Relaxed structures: F-43m ZnTe(110) on P-3m1 BaMg2Bi2(0001)

4 cells of ZnTe(110) on 5 of BaMg2Bi2(0001), with [1-10] along [1-100]; the film is strained by −0.2% and −2.2% in the plane and +0.7% along its normal. The learned potential PET-MAD placed the film on the substrate, for up to three pairs of terminations. DFT then relaxed up to 6 Å on each side of the interface, with the rest of the substrate held and the rest of the film rigid, and the same atoms of each slab alone.

The strained slab of F-43m ZnTe(110) alone (36 Te and 36 Zn atoms), relaxed in r2SCAN+rVV10:
72
Lattice="0 8.4186 0 -12.1512 -4.2093 0 0 0 32" pbc="T T F"
Te -8.287 -0.836 7.135
Te -8.288 3.374 7.135
Te -2.212 3.373 7.136
Te -2.212 7.583 7.135
Zn -7.043 1.269 7.887
Zn -0.967 1.268 7.886
Zn -7.043 5.477 7.887
Zn -0.967 5.477 7.886
Zn -9.585 -0.836 9.415
Zn -3.509 -0.837 9.416
Zn -9.585 3.373 9.416
Zn -3.509 3.372 9.416
Te -11.149 -2.941 9.542
Te -11.149 1.269 9.542
Te -5.073 1.268 9.541
Te -5.073 5.478 9.542
Te -8.139 -0.842 11.646
Te -8.139 3.367 11.647
Te -2.063 3.368 11.647
Te -2.063 7.577 11.647
Zn -6.583 1.262 11.697
Zn -0.508 1.262 11.697
Zn -6.584 5.471 11.697
Zn -0.508 5.471 11.697
Te -11.155 -2.952 13.831
Zn -9.606 -0.848 13.832
Zn -3.531 -0.848 13.832
Te -11.155 1.258 13.831
Te -5.079 1.258 13.831
Zn -9.606 3.361 13.832
Zn -3.531 3.361 13.832
Te -5.079 5.467 13.831
Te -8.117 -0.847 15.998
Zn -6.569 1.257 15.999
Zn -0.493 1.257 15.999
Te -8.117 3.362 15.998
Te -2.041 3.362 15.998
Zn -6.569 5.466 15.999
Zn -0.493 5.466 15.999
Te -2.041 7.572 15.998
Te -11.155 -2.952 18.166
Zn -9.606 -0.848 18.166
Zn -3.531 -0.848 18.166
Te -11.155 1.258 18.166
Te -5.079 1.258 18.166
Zn -9.606 3.361 18.166
Zn -3.531 3.361 18.166
Te -5.079 5.467 18.166
Zn -6.586 1.262 20.299
Zn -0.51 1.262 20.299
Zn -6.586 5.471 20.299
Zn -0.51 5.471 20.299
Te -8.142 -0.842 20.355
Te -8.142 3.368 20.355
Te -2.066 3.368 20.355
Te -2.066 7.577 20.355
Te -11.151 -2.941 22.457
Te -11.151 1.268 22.457
Te -5.076 1.268 22.457
Te -5.076 5.478 22.457
Zn -9.587 -0.837 22.584
Zn -3.512 -0.836 22.584
Zn -9.587 3.373 22.584
Zn -3.512 3.373 22.584
Zn -7.048 1.268 24.112
Zn -0.973 1.268 24.112
Zn -7.048 5.478 24.112
Zn -0.973 5.478 24.112
Te -8.293 -0.836 24.865
Te -8.293 3.373 24.865
Te -2.217 3.373 24.865
Te -2.217 7.583 24.865
